Relaxed surfaces of Ni2In3 (P-3m1)

Miller indices refer to the conventional cell with roughly a = 4.4 Å, c = 5.3 Å. A slab's termination, or an adsorbate's site, needn't be the most stable one. Unless it was free, the lattice is the bulk crystal's, which may come from another functional.

A (11-20) slab with OH added as an adsorbate (HIn24Ni16O), relaxed in RPBE with the first 20 atoms held:
42
Lattice="5.3987 7.7808 0 -5.3987 7.7808 0 0 0 21.0784" pbc="T T F"
In 0 0 5.743
In 0 7.781 5.743
In -1.9 5.149 5.776
In 3.499 5.149 5.776
In -3.499 10.413 5.776
In 1.9 10.413 5.776
Ni -0.736 2.583 6.072
Ni 0.736 5.198 6.072
Ni -0.736 10.364 6.072
Ni 0.736 12.979 6.072
In -3.455 6.475 8.117
In 1.944 6.475 8.117
In -1.944 9.087 8.117
In 3.455 9.087 8.117
Ni 0.744 1.264 8.156
In 0 3.89 8.214
Ni -0.744 6.517 8.156
Ni 0.744 9.045 8.156
In 0 11.671 8.214
Ni -0.744 14.297 8.156
In 0.07 7.762 10.343
In 0.002 0.011 10.39
Ni -0.729 2.612 10.426
In -1.943 5.215 10.383
In 1.948 10.383 10.43
Ni 0.745 12.949 10.403
Ni 0.743 5.135 10.452
In 3.454 5.192 10.461
In -3.46 10.358 10.473
Ni -0.772 10.382 10.468
Ni -0.78 6.497 12.497
Ni 0.829 9.096 12.482
Ni -0.754 14.236 12.515
Ni 0.646 1.392 12.579
In -3.511 6.479 12.737
In -0.248 3.943 12.801
In 1.878 6.477 12.816
In -1.718 8.971 12.845
In 3.459 9.017 12.829
In 0.044 11.673 12.807
O -3.445 9.747 14.018
H -3.605 9.203 14.808

A (11-20) slab with OH added as an adsorbate (HIn24Ni16O), relaxed in RPBE with the first 20 atoms held:
42
Lattice="5.3987 7.7808 0 -5.3987 7.7808 0 0 0 21.0784" pbc="T T F"
In 0 0 5.743
In 0 7.781 5.743
In -1.9 5.149 5.776
In 3.499 5.149 5.776
In -3.499 10.413 5.776
In 1.9 10.413 5.776
Ni -0.736 2.583 6.072
Ni 0.736 5.198 6.072
Ni -0.736 10.364 6.072
Ni 0.736 12.979 6.072
In -3.455 6.475 8.117
In 1.944 6.475 8.117
In -1.944 9.087 8.117
In 3.455 9.087 8.117
Ni 0.744 1.264 8.156
In 0 3.89 8.214
Ni -0.744 6.517 8.156
Ni 0.744 9.045 8.156
In 0 11.671 8.214
Ni -0.744 14.297 8.156
In 0.039 7.773 10.341
In -1.93 5.241 10.426
Ni 0.751 5.17 10.441
In -5.333 7.769 10.378
Ni -0.763 10.403 10.445
In 1.911 10.414 10.373
Ni 0.769 12.96 10.392
Ni -0.743 2.613 10.463
In 3.476 5.237 10.522
In -3.467 10.391 10.479
Ni -0.653 6.458 12.525
Ni 0.701 9.072 12.477
Ni 0.626 1.311 12.589
Ni -0.754 14.353 12.571
In -1.964 8.87 12.682
In 3.373 9.222 12.711
In 0.062 3.907 12.834
In 0.023 11.657 12.782
In 1.953 6.57 12.87
In -3.105 5.805 13.311
O -4.774 7.472 13.835
H -5.12 7.628 14.729

A (01-11) slab with OH added as an adsorbate (HIn18Ni12O), relaxed in RPBE with the first 16 atoms held:
32
Lattice="2.2461 6.6544 0 -8.9845 0 0 0 0 22.6235" pbc="T T F"
In -6.738 3.78 6.031
In -2.246 3.78 6.031
Ni -4.492 5.343 6.512
Ni 0 5.343 6.512
In -4.492 0.156 6.647
In 0 0.156 6.647
Ni -6.738 1.376 7.507
Ni -2.246 1.376 7.507
In -4.492 3.046 7.9
In 0 3.046 7.9
In -4.492 5.886 9.096
In 0 5.886 9.096
Ni -4.492 0.894 9.441
Ni 0 0.894 9.441
In -6.738 2.274 10.062
In -2.246 2.274 10.062
Ni -4.487 3.66 10.675
Ni 0.01 3.663 10.687
In -2.251 5.295 11.027
In -6.72 5.354 11.1
In -4.501 1.482 12.139
In -0.042 1.505 12.253
Ni -2.248 3.138 12.63
Ni -6.747 3.181 12.618
In -0.013 4.44 13.441
In -4.477 4.4 13.466
Ni -2.228 5.89 13.617
Ni -6.701 5.868 13.754
In -6.674 0.814 14.058
In -2.409 0.916 14.258
O -0.64 0.149 15.432
H 1.315 6.13 16.071

A (01-11) slab with OH added as an adsorbate (HIn18Ni12O), relaxed in RPBE with the first 16 atoms held:
32
Lattice="2.2461 6.6544 0 -8.9845 0 0 0 0 22.6235" pbc="T T F"
In -6.738 3.78 6.031
In -2.246 3.78 6.031
Ni -4.492 5.343 6.512
Ni 0 5.343 6.512
In -4.492 0.156 6.647
In 0 0.156 6.647
Ni -6.738 1.376 7.507
Ni -2.246 1.376 7.507
In -4.492 3.046 7.9
In 0 3.046 7.9
In -4.492 5.886 9.096
In 0 5.886 9.096
Ni -4.492 0.894 9.441
Ni 0 0.894 9.441
In -6.738 2.274 10.062
In -2.246 2.274 10.062
Ni -4.494 3.648 10.685
Ni 0.002 3.656 10.705
In -6.731 5.325 11.019
In -2.255 5.33 11.007
In -4.429 1.504 12.253
In -0.051 1.516 12.269
Ni -6.74 3.191 12.605
Ni -2.231 3.213 12.572
In -4.485 4.377 13.494
In 0.004 4.459 13.48
Ni -6.709 5.85 13.585
Ni -2.268 5.853 13.574
In -6.73 0.788 14.059
In -2.243 0.871 14.293
O -2.265 1.56 16.235
H -2.293 0.818 16.862
